Relaxed point defects in Sn4ZrGa2O13 (P2/m)

Each is one defect in a periodic cell, named by the atoms that it adds and removes. Nearby atoms may have rearranged, and its site needn't be the most stable one. Unless it was free, the lattice is the bulk crystal's, which may come from another functional.

One Zr vacancy (Ga24O156Sn48Zr11, charge -3, atomic moments summing to 0.8 μB), loosely relaxed in r2SCAN:
239
Lattice="0 9.5423 0 -1.4825 0 10.5991 28.6238 0 0.1772" pbc="T T T"
O 21.702 3.178 0.154
O 21.703 6.358 0.154
O 21.704 9.539 0.155
O 26.618 1.591 0.595
O 26.618 4.771 0.595
O 26.618 7.952 0.595
O 12.453 1.74 0.709
O 12.438 7.758 0.673
Sn 25.326 -0.001 0.8
Sn 25.325 3.18 0.8
O 12.535 4.79 0.764
Sn 25.326 6.361 0.8
O 24.032 1.589 1.009
O 24.031 4.77 1.008
O 24.032 7.951 1.009
O 0.239 0.001 1.278
O 0.239 3.182 1.279
O 0.239 6.363 1.278
O 3.575 0.003 1.388
Sn 22.012 1.587 1.434
O 3.578 3.185 1.388
O 17.666 3.179 1.427
Sn 22.011 4.768 1.436
O 3.577 6.366 1.388
O 17.66 6.359 1.44
Sn 22.014 7.949 1.435
O 17.657 9.53 1.449
O 14.998 0.002 1.483
Zr 16.193 1.549 1.543
Zr 16.293 4.772 1.495
O 14.957 3.199 1.589
O 14.962 6.324 1.583
Zr 16.169 7.98 1.552
O 8.5 1.618 1.917
Zr 12.888 3.172 1.949
O 8.504 4.78 1.921
O 8.513 7.958 1.924
O 20.05 1.583 2.025
O 20.05 4.768 2.032
O 20.052 7.947 2.029
Sn 7.215 0.01 2.083
Sn 7.188 3.189 2.087
Sn 7.202 6.377 2.085
Zr 12.926 6.533 2.127
O 5.859 1.593 2.167
O 5.862 4.783 2.165
O 5.865 7.964 2.166
O 10.892 0.04 2.541
Ga 19.156 3.172 2.454
Ga 19.154 6.361 2.458
Ga 19.155 9.535 2.459
O 10.839 3.202 2.596
O 10.837 6.378 2.615
Sn 3.897 1.593 2.674
O 22.301 3.178 2.716
Sn 3.897 4.776 2.673
O 22.305 6.359 2.716
Sn 3.901 7.957 2.673
O 22.301 9.539 2.717
O 25.653 0 2.835
O 25.654 3.181 2.835
O 25.654 6.361 2.835
Ga 10.092 1.562 2.979
Ga 10.043 4.79 3.02
Ga 10.122 8.037 2.979
O 1.866 1.593 3.08
O 1.865 4.773 3.079
O 1.867 7.954 3.08
Sn 0.585 0.001 3.316
Sn 0.584 3.182 3.317
Sn 0.585 6.363 3.316
O 13.173 4.746 3.381
O 13.231 1.726 3.475
O 13.29 7.837 3.483
O 16.616 1.575 3.565
O 16.603 4.752 3.552
O 16.6 7.937 3.574
O 27.909 1.591 3.719
O 27.91 4.772 3.72
O 27.909 7.953 3.719
O 4.145 0.003 3.961
O 4.148 3.185 3.96
O 4.147 6.365 3.96
O 7.472 0.012 4.081
Sn 25.879 1.59 4.132
O 7.475 3.195 4.083
Sn 25.879 4.771 4.132
O 7.477 6.363 4.08
Sn 25.879 7.952 4.132
O 18.858 3.168 4.29
O 18.851 6.353 4.294
O 18.86 9.532 4.295
O 23.868 1.588 4.548
O 23.868 4.769 4.548
O 23.868 7.951 4.548
Ga 16.744 3.163 4.677
Ga 16.737 6.337 4.686
Ga 16.741 9.528 4.698
O 9.733 1.61 4.83
Sn 22.535 3.178 4.775
O 9.734 4.773 4.85
Sn 22.535 6.359 4.775
O 9.737 7.961 4.824
Sn 22.533 9.539 4.776
O 21.255 1.587 4.956
O 21.255 4.767 4.956
O 21.254 7.947 4.958
Ga 7.788 1.6 5.214
O 14.907 3.139 5.225
Ga 7.777 4.78 5.224
Ga 7.793 7.959 5.207
O 0.967 0.002 5.34
O 0.969 3.182 5.34
O 14.952 6.321 5.316
O 0.968 6.364 5.34
O 14.938 9.54 5.291
O 26.171 0 5.412
O 26.171 3.181 5.412
Sn 13.562 4.758 5.353
O 26.171 6.362 5.412
Sn 13.585 7.936 5.406
Sn 13.569 1.541 5.491
Ga 19.37 1.58 5.547
Ga 19.372 4.76 5.544
Ga 19.367 7.945 5.548
O 12.251 3.153 5.635
O 12.247 9.528 5.645
O 12.255 6.336 5.676
O 5.887 1.598 5.805
O 5.882 4.776 5.808
O 5.889 7.956 5.802
Sn 4.622 0.004 5.983
O 17.418 1.575 5.972
Sn 4.615 3.184 5.985
O 17.417 4.746 5.955
Sn 4.617 6.368 5.984
O 17.42 7.953 5.974
Ga 10.385 3.166 6.133
Ga 10.398 6.363 6.142
Ga 10.387 9.528 6.127
O 3.279 1.592 6.208
O 3.278 4.776 6.209
O 3.28 7.957 6.209
O 8.257 0.008 6.476
O 8.255 3.188 6.482
O 8.256 6.362 6.471
Sn 1.28 1.592 6.621
Sn 1.279 4.773 6.621
Sn 1.28 7.954 6.62
O 19.666 3.173 6.69
O 19.659 6.351 6.691
O 19.67 9.536 6.693
O 22.986 3.179 6.799
O 22.986 6.36 6.799
O 22.987 9.541 6.799
O -0.76 1.591 7.026
O -0.761 4.772 7.026
O -0.76 7.953 7.026
O 10.49 7.943 7.244
O 10.506 1.585 7.251
O 10.509 4.754 7.25
Sn 26.577 0 7.434
Sn 26.577 3.181 7.434
O 13.991 4.733 7.394
Sn 26.577 6.362 7.434
O 13.983 7.986 7.439
O 13.985 1.556 7.473
O 25.284 1.59 7.663
O 25.284 4.771 7.662
O 25.284 7.952 7.662
Ga 17.096 1.575 7.804
Ga 17.104 4.759 7.788
Ga 17.095 7.946 7.804
O 1.48 0.002 7.921
O 1.481 3.183 7.92
O 1.481 6.364 7.92
O 4.838 0.007 8.047
O 4.832 3.186 8.048
O 4.833 6.369 8.048
Sn 23.267 1.589 8.081
Sn 23.267 4.77 8.081
Sn 23.267 7.951 8.081
O 16.291 3.172 8.21
O 16.296 6.347 8.211
Ga 7.957 0.011 8.295
Ga 7.952 3.195 8.301
Ga 7.948 6.372 8.288
O 16.293 9.532 8.259
O 21.296 1.587 8.597
O 21.295 4.768 8.595
O 21.296 7.948 8.595
O 7.082 1.601 8.745
Sn 19.974 3.176 8.683
O 7.074 4.782 8.742
Zr 14.168 6.35 8.692
Sn 19.972 6.357 8.683
O 7.082 7.963 8.741
Sn 19.974 9.538 8.685
Zr 14.177 3.18 8.752
O 18.654 1.585 8.856
O 18.653 4.764 8.853
O 18.654 7.946 8.857
Zr 14.189 9.525 8.856
O 12.175 3.192 9.134
O 12.177 6.347 9.098
O 12.179 0.008 9.179
O 9.442 0.008 9.345
Sn 5.123 1.597 9.336
O 9.442 3.199 9.342
Sn 5.117 4.778 9.335
Zr 10.821 4.783 9.329
O 9.437 6.339 9.323
Sn 5.123 7.959 9.336
Zr 10.823 1.584 9.354
O 23.567 3.18 9.366
O 23.567 6.36 9.366
Zr 10.824 7.963 9.366
O 23.566 9.541 9.366
O 26.891 0.001 9.473
O 26.892 3.182 9.473
O 26.891 6.362 9.473
O 3.1 1.594 9.743
O 3.098 4.776 9.744
O 3.101 7.956 9.743
Sn 1.818 0.003 9.958
O 14.661 1.62 10.014
Sn 1.817 3.184 9.958
O 14.617 4.775 9.99
Sn 1.817 6.365 9.958
O 14.636 7.887 10.006
O 0.518 1.593 10.156
O 0.518 4.773 10.156
O 0.518 7.955 10.155
O 5.434 0.007 10.609
Sn -1.48 1.591 10.587
O 5.428 3.19 10.61
Sn -1.48 4.772 10.587
O 5.433 6.368 10.609
Sn -1.48 7.953 10.587

One Sn vacancy (Ga24O156Sn47Zr12, charge -4), relaxed in r2SCAN:
239
Lattice="0 9.5423 0 -1.4825 0 10.5991 28.6238 0 0.1772" pbc="T T T"
Sn 0.026 1.588 0.038
Sn 0.019 4.769 0.033
Sn 0.026 7.951 0.038
O 21.671 0.002 0.173
O 21.67 3.184 0.174
O 21.67 6.364 0.174
O 26.607 1.59 0.617
O 26.603 4.77 0.615
O 26.607 7.951 0.617
Sn 25.343 -0.001 0.836
O 12.606 1.619 0.778
Sn 25.341 3.18 0.836
O 12.56 4.773 0.782
Sn 25.34 6.361 0.835
O 12.604 7.927 0.778
O 24.02 1.589 1.023
O 24.018 4.771 1.024
O 24.02 7.952 1.023
O 0.199 3.182 1.327
O 0.198 6.357 1.327
O 0.203 9.54 1.331
O 17.677 0.005 1.43
Sn 22.03 1.593 1.448
O 3.597 3.166 1.438
O 17.681 3.183 1.429
Sn 22.029 4.774 1.449
O 3.598 6.371 1.438
O 17.681 6.37 1.429
Sn 22.03 7.955 1.449
O 3.586 9.54 1.356
Zr 16.29 1.595 1.509
Zr 16.299 4.776 1.51
Zr 16.29 7.957 1.509
O 14.979 0.004 1.585
O 14.985 3.19 1.597
O 14.985 6.361 1.597
O 8.545 1.607 1.848
O 8.545 7.934 1.847
O 8.547 4.771 1.858
Zr 12.911 0.002 2
O 20.038 1.598 2.016
Sn 7.19 3.183 2.045
Zr 12.922 3.185 2.046
O 20.036 4.779 2.016
Sn 7.19 6.357 2.045
Zr 12.922 6.361 2.046
O 20.038 7.961 2.016
Sn 7.169 9.541 2.029
O 5.905 1.61 2.172
O 5.901 4.77 2.177
O 5.904 7.929 2.171
Ga 19.188 0.009 2.474
Ga 19.191 3.189 2.474
Ga 19.191 6.372 2.474
O 10.891 0.001 2.56
O 10.893 3.182 2.579
O 10.893 6.361 2.578
O 22.252 0.003 2.74
Sn 3.912 1.55 2.741
O 22.25 3.183 2.74
Sn 3.915 4.769 2.72
O 22.25 6.365 2.741
Sn 3.912 7.988 2.741
O 25.595 3.178 2.872
O 25.595 6.361 2.872
O 25.593 9.54 2.874
Ga 10.002 1.588 2.966
Ga 10 4.772 2.99
Ga 10.002 7.955 2.965
O 1.843 1.604 3.096
O 1.87 4.769 3.126
O 1.843 7.934 3.096
O 13.245 1.579 3.351
Sn 0.586 3.181 3.371
O 13.262 4.773 3.364
Sn 0.585 6.357 3.37
O 13.246 7.968 3.351
Sn 0.61 9.54 3.379
O 16.614 1.594 3.534
O 16.618 4.776 3.537
O 16.614 7.959 3.534
O 27.884 1.584 3.736
O 27.878 4.769 3.711
O 27.884 7.953 3.736
O 4.199 9.54 3.914
O 7.693 9.541 3.949
O 4.262 3.177 3.958
O 7.647 3.205 4.025
O 7.646 6.335 4.025
O 4.263 6.361 3.958
Sn 25.891 1.588 4.171
Sn 25.886 4.77 4.169
Sn 25.891 7.951 4.172
O 18.835 0.005 4.294
O 18.836 3.186 4.294
O 18.836 6.368 4.294
O 23.843 1.592 4.561
O 23.841 4.772 4.56
O 23.843 7.952 4.561
Ga 16.771 0.006 4.692
Ga 16.772 3.185 4.692
Ga 16.772 6.369 4.692
Sn 22.545 0.001 4.804
O 9.831 1.605 4.81
Sn 22.543 3.181 4.805
O 9.855 4.772 4.825
Sn 22.543 6.363 4.805
O 9.831 7.937 4.81
O 21.234 1.591 4.964
O 21.232 4.773 4.965
O 21.233 7.954 4.964
Ga 7.808 1.601 5.135
Ga 7.808 7.939 5.135
O 14.928 0.003 5.22
O 14.93 3.179 5.216
O 14.93 6.369 5.217
Ga 7.758 4.77 5.259
Sn 13.568 1.585 5.383
O 0.866 3.204 5.386
Sn 13.587 4.773 5.392
O 0.865 6.334 5.386
Sn 13.569 7.962 5.383
O 0.895 9.54 5.392
O 26.115 3.18 5.453
O 26.115 6.359 5.453
O 26.114 9.54 5.456
O 12.253 0.002 5.576
Ga 19.389 1.595 5.569
O 12.278 3.181 5.557
Ga 19.387 4.776 5.57
O 12.278 6.365 5.557
Ga 19.389 7.957 5.57
O 5.92 4.77 5.814
O 6.126 1.594 5.965
O 17.4 1.596 5.955
Sn 4.642 3.069 6.005
O 17.398 4.776 5.958
Sn 4.642 6.47 6.004
O 6.126 7.947 5.964
O 17.4 7.956 5.955
Ga 10.312 0.001 6.106
Ga 10.388 3.193 6.074
Ga 10.388 6.352 6.073
O 3.241 1.706 6.201
O 3.333 4.769 6.196
O 3.241 7.834 6.199
O 8.306 -0.001 6.361
O 8.426 3.245 6.468
O 8.425 6.298 6.468
Sn 1.361 1.597 6.644
Sn 1.356 4.769 6.649
Sn 1.36 7.941 6.643
O 19.621 0.004 6.707
O 19.623 3.184 6.707
O 19.623 6.365 6.707
O 22.945 0 6.83
O 22.943 3.18 6.831
O 22.943 6.362 6.831
O -0.752 1.591 7.056
O -0.762 4.769 7.063
O -0.752 7.947 7.056
Ga 6.536 9.541 7.147
O 10.601 1.587 7.222
O 10.701 4.773 7.228
O 10.601 7.958 7.222
O 13.972 1.6 7.412
O 13.966 4.774 7.42
O 13.972 7.948 7.412
Sn 26.618 3.18 7.474
Sn 26.618 6.359 7.475
Sn 26.625 9.54 7.474
O 25.284 1.588 7.692
O 25.276 4.769 7.691
O 25.284 7.951 7.693
Ga 17.095 1.597 7.8
Ga 17.092 4.775 7.804
Ga 17.095 7.954 7.8
O 1.422 3.203 7.986
O 1.423 6.335 7.986
O 1.44 9.54 7.96
O 4.88 -0.001 8.083
Sn 23.29 1.59 8.11
O 4.833 3.194 8.071
Sn 23.287 4.771 8.111
O 4.833 6.346 8.071
Sn 23.29 7.953 8.11
O 16.272 0.004 8.203
Ga 7.867 3.108 8.245
O 16.267 3.185 8.213
Ga 7.867 6.434 8.245
O 16.267 6.365 8.213
O 7.037 1.526 8.597
O 21.281 1.592 8.597
O 21.279 4.773 8.597
O 7.037 8.015 8.597
O 21.281 7.953 8.597
Zr 14.141 0.003 8.738
Sn 19.979 0.002 8.703
Sn 19.979 3.182 8.703
O 7.112 4.771 8.702
Sn 19.978 6.364 8.703
Zr 14.134 3.181 8.753
Zr 14.134 6.368 8.753
O 18.639 1.592 8.862
O 18.639 4.773 8.861
O 18.639 7.954 8.862
O 12.184 0.002 9.161
Zr 10.694 1.55 9.243
O 12.177 3.183 9.218
Zr 10.795 4.773 9.23
O 12.176 6.365 9.218
Zr 10.693 7.995 9.243
Sn 5.138 1.591 9.336
O 9.432 3.202 9.297
Sn 5.128 4.77 9.309
O 9.432 6.343 9.298
Sn 5.138 7.95 9.336
O 23.522 0 9.403
O 23.521 3.18 9.402
O 23.521 6.362 9.401
O 26.857 3.179 9.524
O 26.857 6.36 9.524
O 26.863 9.54 9.523
O 9.558 0.002 9.56
O 3.119 1.601 9.763
O 3.12 4.769 9.809
O 3.119 7.938 9.763
O 14.623 1.591 10.006
Sn 1.833 3.179 10.001
O 14.625 4.775 10.008
Sn 1.833 6.359 10.001
O 14.624 7.958 10.006
Sn 1.838 9.54 9.961
O 0.517 1.595 10.19
O 0.525 4.769 10.243
O 0.517 7.943 10.19
O 5.489 3.194 10.601
O 5.489 6.347 10.601
O 5.425 9.541 10.635

One Sn vacancy (Ga24O156Sn47Zr12, charge -3, atomic moments summing to 0.8 μB), loosely relaxed in r2SCAN:
239
Lattice="0 9.5423 0 -1.4825 0 10.5991 28.6238 0 0.1772" pbc="T T T"
Sn 0.014 1.59 0.008
Sn 0.01 4.771 0.003
Sn 0.014 7.952 0.008
O 6.851 0 0.071
O 21.665 0.001 0.151
O 21.663 3.181 0.151
O 21.663 6.362 0.151
O 26.596 1.59 0.584
O 26.593 4.772 0.583
O 26.596 7.953 0.584
Sn 25.327 0 0.809
O 12.496 1.591 0.787
Sn 25.326 3.181 0.809
O 12.559 4.772 0.783
Sn 25.326 6.363 0.809
O 12.497 7.953 0.787
O 24.006 1.59 1.004
O 24.005 4.771 1.003
O 24.006 7.952 1.004
O 0.194 0 1.3
O 3.627 0 1.33
O 0.185 3.183 1.296
O 0.185 6.36 1.296
O 17.64 0.002 1.437
Sn 22.013 1.591 1.428
O 3.632 3.159 1.401
O 17.635 3.186 1.433
Sn 22.013 4.772 1.428
O 3.632 6.383 1.4
O 17.635 6.359 1.433
Sn 22.013 7.952 1.428
Zr 16.258 1.592 1.516
Zr 16.244 4.772 1.522
Zr 16.258 7.953 1.516
O 14.939 0.001 1.566
O 14.938 3.175 1.577
O 14.938 6.369 1.577
O 8.537 4.771 1.838
O 8.529 1.584 1.879
O 8.529 7.959 1.879
Zr 12.887 0.001 2.038
O 20.011 1.593 1.989
Zr 12.879 3.181 2.046
O 20.012 4.773 1.99
Zr 12.879 6.363 2.046
O 20.011 7.951 1.989
Sn 7.147 0 2.081
Sn 7.185 3.183 2.066
Sn 7.185 6.36 2.065
O 5.901 4.771 2.242
O 5.906 1.616 2.259
O 5.905 7.927 2.259
Ga 19.171 0.001 2.455
Ga 19.165 3.183 2.454
Ga 19.164 6.362 2.454
O 10.872 0.001 2.628
O 10.863 3.186 2.621
O 10.863 6.358 2.621
O 22.224 0.001 2.719
Sn 3.893 1.551 2.734
O 22.227 3.181 2.718
Sn 3.891 4.772 2.684
O 22.227 6.362 2.718
Sn 3.893 7.991 2.734
O 25.59 0 2.845
O 25.592 3.181 2.844
O 25.592 6.362 2.844
O 1.826 1.606 3.049
Ga 9.976 1.591 3.016
Ga 9.948 4.772 3.024
O 1.826 7.937 3.049
Ga 9.975 7.953 3.016
O 1.846 4.772 3.06
Sn 0.593 0 3.348
Sn 0.568 3.183 3.338
Sn 0.569 6.36 3.338
O 13.243 1.588 3.35
O 13.246 4.772 3.351
O 13.243 7.957 3.35
O 16.58 1.591 3.532
O 16.573 4.773 3.535
O 16.58 7.954 3.532
O 27.875 1.587 3.725
O 27.87 4.772 3.71
O 27.875 7.956 3.725
O 4.139 0 3.921
O 7.662 0 4.043
O 4.173 3.192 3.957
O 7.723 3.211 4.032
O 7.726 6.329 4.03
O 4.172 6.351 3.956
Sn 25.873 1.59 4.144
Sn 25.868 4.771 4.143
Sn 25.873 7.953 4.144
O 18.815 0.001 4.277
O 18.811 3.182 4.276
O 18.811 6.363 4.276
O 23.826 1.591 4.532
O 23.824 4.772 4.532
O 23.826 7.953 4.532
Ga 16.767 0.002 4.685
Ga 16.765 3.18 4.686
Ga 16.765 6.365 4.686
Sn 22.528 0.001 4.781
Sn 22.528 3.181 4.781
Sn 22.528 6.363 4.781
O 9.808 1.586 4.866
O 21.217 1.591 4.945
O 9.85 4.771 4.866
O 21.217 4.772 4.945
O 9.808 7.956 4.867
O 21.217 7.953 4.945
O 14.922 0.001 5.216
Ga 7.793 1.588 5.199
O 14.925 3.181 5.227
O 14.925 6.364 5.227
Ga 7.792 7.952 5.199
O 0.91 3.203 5.35
Ga 7.754 4.771 5.259
O 0.909 6.341 5.35
O 0.924 0.001 5.36
O 26.098 0 5.428
Sn 13.578 1.587 5.384
O 26.096 3.181 5.426
Sn 13.583 4.772 5.383
O 26.096 6.361 5.426
Sn 13.578 7.957 5.384
O 12.277 3.177 5.541
O 12.277 6.366 5.541
O 12.263 0.001 5.567
Ga 19.379 1.591 5.554
Ga 19.379 4.773 5.552
Ga 19.379 7.954 5.554
O 5.91 4.772 5.792
O 17.386 1.59 5.942
O 6.133 1.83 5.934
O 17.387 4.773 5.938
O 6.13 7.716 5.928
O 17.386 7.956 5.942
Sn 4.584 3.121 5.999
Sn 4.584 6.425 5.998
Ga 10.37 0 6.122
Ga 10.403 3.197 6.081
Ga 10.403 6.346 6.081
O 3.303 4.773 6.242
O 3.263 1.704 6.321
O 3.262 7.842 6.317
O 8.346 0 6.498
O 8.424 3.25 6.52
O 8.424 6.293 6.519
Sn 1.341 1.598 6.625
Sn 1.302 4.772 6.634
Sn 1.341 7.946 6.625
O 19.606 0.001 6.689
O 19.604 3.182 6.689
O 19.604 6.362 6.689
O 22.936 0.001 6.804
O 22.937 3.181 6.804
O 22.937 6.363 6.804
O -0.766 1.596 7.006
O -0.788 4.771 7.008
O -0.765 7.948 7.005
O 10.651 1.609 7.234
O 10.73 4.772 7.236
O 10.651 7.934 7.234
Sn 26.611 0 7.441
O 13.957 1.587 7.417
Sn 26.592 3.179 7.444
O 13.937 4.772 7.423
Sn 26.593 6.364 7.444
O 13.956 7.958 7.417
O 25.273 1.587 7.672
O 25.266 4.771 7.672
O 25.273 7.956 7.672
Ga 17.099 1.584 7.786
Ga 17.11 4.774 7.779
Ga 17.099 7.963 7.786
O 1.406 0.001 7.941
O 1.401 3.208 7.963
O 1.402 6.337 7.963
O 5.437 0.002 8.091
Sn 23.278 1.59 8.085
O 4.927 3.205 8.074
Sn 23.274 4.772 8.086
O 4.926 6.339 8.073
Sn 23.278 7.953 8.085
Ga 7.542 0.001 8.174
O 16.257 0.002 8.196
O 16.275 3.183 8.188
O 16.275 6.363 8.188
Ga 7.954 3.211 8.309
Ga 7.954 6.332 8.309
O 21.271 1.592 8.568
O 21.269 4.772 8.568
O 21.271 7.953 8.568
Sn 19.976 0.001 8.683
Zr 14.183 3.176 8.744
Sn 19.974 3.18 8.682
Zr 14.183 6.37 8.744
Sn 19.974 6.364 8.682
Zr 14.139 0.001 8.752
O 18.635 1.589 8.844
O 7.135 4.771 8.827
O 18.637 4.772 8.845
O 18.635 7.955 8.844
O 7.213 1.678 8.94
O 7.213 7.865 8.939
O 9.428 0.001 9.233
O 12.163 0.002 9.227
Zr 10.729 1.564 9.247
O 12.214 3.132 9.227
Zr 10.926 4.772 9.23
O 12.214 6.413 9.227
Zr 10.729 7.98 9.247
Sn 5.144 1.587 9.311
O 9.528 3.239 9.321
Sn 5.116 4.772 9.349
O 9.528 6.306 9.32
Sn 5.144 7.956 9.311
O 23.511 0.001 9.375
O 23.512 3.181 9.375
O 23.512 6.363 9.375
O 26.879 0 9.488
O 26.871 3.181 9.488
O 26.871 6.362 9.488
O 3.12 1.588 9.674
O 3.12 7.956 9.674
O 3.105 4.772 9.754
Sn 1.829 0 9.941
O 14.635 1.586 10
Sn 1.826 3.177 9.971
O 14.614 4.773 10.003
Sn 1.827 6.366 9.97
O 14.634 7.959 10
O 0.521 1.596 10.183
O 0.526 4.771 10.232
O 0.521 7.947 10.183
O 5.415 3.181 10.632
O 5.416 6.363 10.632

One interstitial Ga atom (Ga25O156Sn48Zr12, charge +3), loosely relaxed in r2SCAN:
241
Lattice="0 9.5423 0 -1.4825 0 10.5991 28.6238 0 0.1772" pbc="T T T"
Sn 0.013 1.589 0.04
Sn 0.01 4.772 0.039
Sn 0.01 7.951 0.039
O 21.667 3.183 0.215
O 21.683 6.361 0.22
O 21.667 9.54 0.215
O 26.6 1.59 0.62
O 26.594 4.775 0.619
O 26.594 7.948 0.619
O 12.569 1.591 0.721
O 12.566 4.775 0.711
O 12.566 7.95 0.712
Sn 25.346 3.182 0.871
Sn 25.325 6.361 0.872
Sn 25.347 9.54 0.871
O 24.024 1.59 1.092
O 24.007 4.762 1.103
O 24.006 7.961 1.102
O 17.765 0.17 1.243
O 17.766 3.011 1.243
O 0.207 3.181 1.334
O 0.208 6.361 1.333
O 17.715 6.36 1.349
O 0.207 9.541 1.334
O 3.615 -0.001 1.417
O 3.616 3.181 1.417
Zr 16.355 4.795 1.4
O 3.616 6.361 1.417
Zr 16.355 7.927 1.4
Sn 22.06 1.59 1.477
O 14.953 3.268 1.452
Sn 22.027 4.775 1.503
O 15.04 6.362 1.49
Sn 22.026 7.947 1.503
O 14.955 9.456 1.452
Zr 15.977 1.593 1.643
O 19.905 1.59 1.734
O 8.502 1.591 1.87
O 8.512 4.773 1.884
O 8.512 7.952 1.884
Zr 12.851 3.197 1.98
O 19.987 4.764 1.963
Zr 12.936 6.362 1.97
O 19.986 7.958 1.962
Zr 12.851 9.529 1.981
Sn 7.153 3.183 2.072
Sn 7.157 6.362 2.073
Sn 7.153 9.54 2.072
O 5.874 1.59 2.225
O 5.875 4.773 2.225
O 5.875 7.95 2.226
Ga 19.214 3.194 2.504
Ga 19.21 6.361 2.459
Ga 19.215 9.529 2.504
O 10.875 0.009 2.578
O 10.875 3.174 2.578
O 10.909 6.362 2.551
Sn 3.87 1.59 2.703
Sn 3.87 4.771 2.703
Sn 3.87 7.951 2.703
O 22.072 0.023 2.8
O 22.073 3.157 2.801
O 22.125 6.361 2.813
O 25.599 0.001 2.905
O 25.599 3.18 2.905
O 25.598 6.361 2.905
Ga 9.958 1.591 2.976
Ga 9.994 4.786 2.967
Ga 9.994 7.938 2.967
O 1.855 1.59 3.116
O 1.855 4.772 3.118
O 1.855 7.951 3.118
O 13.452 1.592 3.218
O 13.271 4.773 3.274
O 13.272 7.952 3.273
Sn 0.569 -0.001 3.368
Sn 0.569 3.181 3.368
O 16.706 4.717 3.407
Sn 0.568 6.362 3.368
O 16.706 8.007 3.406
O 16.63 1.591 3.483
O 27.893 1.59 3.794
O 27.891 4.771 3.794
O 27.89 7.952 3.794
O 4.184 -0.001 3.982
O 4.184 3.181 3.982
O 4.184 6.361 3.982
O 7.617 0.002 4.058
O 7.617 3.178 4.058
O 7.615 6.361 4.062
Sn 25.875 1.59 4.199
Sn 25.869 4.77 4.198
Sn 25.869 7.952 4.198
O 18.871 0.031 4.299
O 18.871 3.151 4.3
O 18.84 6.362 4.276
O 23.809 1.59 4.557
O 23.8 4.767 4.56
Ga 16.819 6.362 4.613
O 23.8 7.957 4.559
Ga 16.808 3.207 4.674
Ga 16.808 9.517 4.674
O 9.806 1.59 4.82
O 9.816 4.774 4.813
O 9.816 7.95 4.813
Sn 22.534 0.004 4.857
Sn 22.534 3.177 4.857
Sn 22.524 6.362 4.863
O 21.21 1.59 5.062
O 21.202 4.758 5.068
O 14.968 6.363 5.101
O 21.202 7.964 5.067
Ga 7.764 1.59 5.215
O 14.961 3.191 5.151
Ga 7.772 4.77 5.21
Ga 7.771 7.953 5.21
O 14.961 9.533 5.151
Sn 13.63 1.591 5.299
Sn 13.61 4.772 5.3
Sn 13.61 7.953 5.3
O 0.986 0 5.383
O 0.986 3.18 5.383
O 0.984 6.361 5.384
O 12.304 0.016 5.454
O 26.09 0 5.483
O 12.304 3.166 5.454
O 26.091 3.18 5.483
O 12.311 6.362 5.501
O 26.088 6.361 5.482
Ga 19.393 1.591 5.586
Ga 19.381 4.783 5.587
Ga 19.381 7.941 5.587
O 5.936 1.59 5.812
O 17.362 1.591 5.844
O 5.939 4.771 5.811
O 5.939 7.952 5.811
O 17.389 4.768 5.871
O 17.389 7.956 5.871
Ga 10.411 0.005 6.019
Sn 4.616 3.182 5.996
Ga 10.411 3.177 6.019
Sn 4.619 6.361 5.996
Ga 10.411 6.363 6.025
Sn 4.616 9.541 5.996
O 3.312 1.59 6.257
O 3.312 4.771 6.257
O 3.312 7.951 6.257
O 8.383 3.183 6.486
O 8.392 6.362 6.489
O 8.383 9.541 6.486
Sn 1.278 1.59 6.66
Sn 1.277 4.771 6.66
Sn 1.277 7.952 6.66
O 19.395 0.055 6.837
O 19.394 3.127 6.837
O 19.486 6.362 6.771
O 22.906 0.008 6.882
O 22.906 3.173 6.882
O 22.942 6.361 6.87
O -0.776 1.59 7.057
O -0.776 4.77 7.056
O -0.776 7.953 7.055
O 10.695 1.591 7.175
O 10.708 4.762 7.17
O 10.708 7.963 7.17
O 14.002 4.755 7.348
O 14.002 7.969 7.348
O 14.025 1.59 7.366
Sn 26.573 0.002 7.496
Sn 26.573 3.178 7.496
Sn 26.576 6.361 7.494
Ga 17.149 1.592 7.654
O 25.254 1.59 7.744
Ga 17.189 4.781 7.731
O 25.263 4.768 7.743
Ga 17.189 7.944 7.731
O 25.263 7.954 7.743
O 1.497 0 7.954
O 4.946 0 8.048
O 1.497 3.18 7.953
O 4.946 3.181 8.048
O 1.496 6.361 7.953
O 4.942 6.362 8.048
O 16.335 3.187 8.118
O 16.317 6.363 8.094
O 16.335 9.539 8.119
Sn 23.254 1.59 8.157
Sn 23.272 4.772 8.154
Sn 23.272 7.951 8.154
Ga 7.954 3.185 8.295
Ga 7.958 6.362 8.298
Ga 7.954 9.54 8.295
O 21.143 1.591 8.616
Zr 14.256 3.201 8.64
O 21.244 4.781 8.585
O 21.245 7.943 8.585
Zr 14.256 9.524 8.64
Zr 14.267 6.362 8.657
O 7.158 1.591 8.796
Sn 19.964 3.226 8.784
O 7.154 4.774 8.797
Sn 19.965 6.362 8.764
O 7.155 7.95 8.797
Sn 19.965 9.498 8.784
O 18.605 4.778 8.94
O 18.605 7.946 8.94
O 12.296 0.025 9.184
Zr 10.881 1.591 9.174
O 18.289 1.59 9.249
O 12.296 3.159 9.183
Zr 10.908 4.772 9.167
O 12.282 6.363 9.158
Zr 10.908 7.952 9.167
Sn 5.128 1.59 9.342
O 9.56 3.188 9.263
Sn 5.126 4.772 9.342
O 9.571 6.362 9.252
Sn 5.126 7.952 9.342
O 9.56 9.536 9.263
O 23.439 0.007 9.449
O 23.439 3.174 9.449
O 23.466 6.361 9.448
O 26.886 0 9.528
O 26.886 3.18 9.529
O 26.89 6.361 9.527
O 3.126 1.59 9.759
O 3.124 4.772 9.759
O 3.124 7.951 9.759
O 14.727 4.767 9.911
O 14.727 7.957 9.911
Sn 1.824 -0.001 9.986
O 15.04 1.592 9.999
Sn 1.824 3.181 9.986
Sn 1.821 6.361 9.986
O 0.535 1.59 10.21
O 0.533 4.77 10.21
O 0.533 7.952 10.21
O 5.467 -0.001 10.615
O 5.467 3.182 10.615
O 5.467 6.362 10.616
Ga 16.949 1.59 10.651
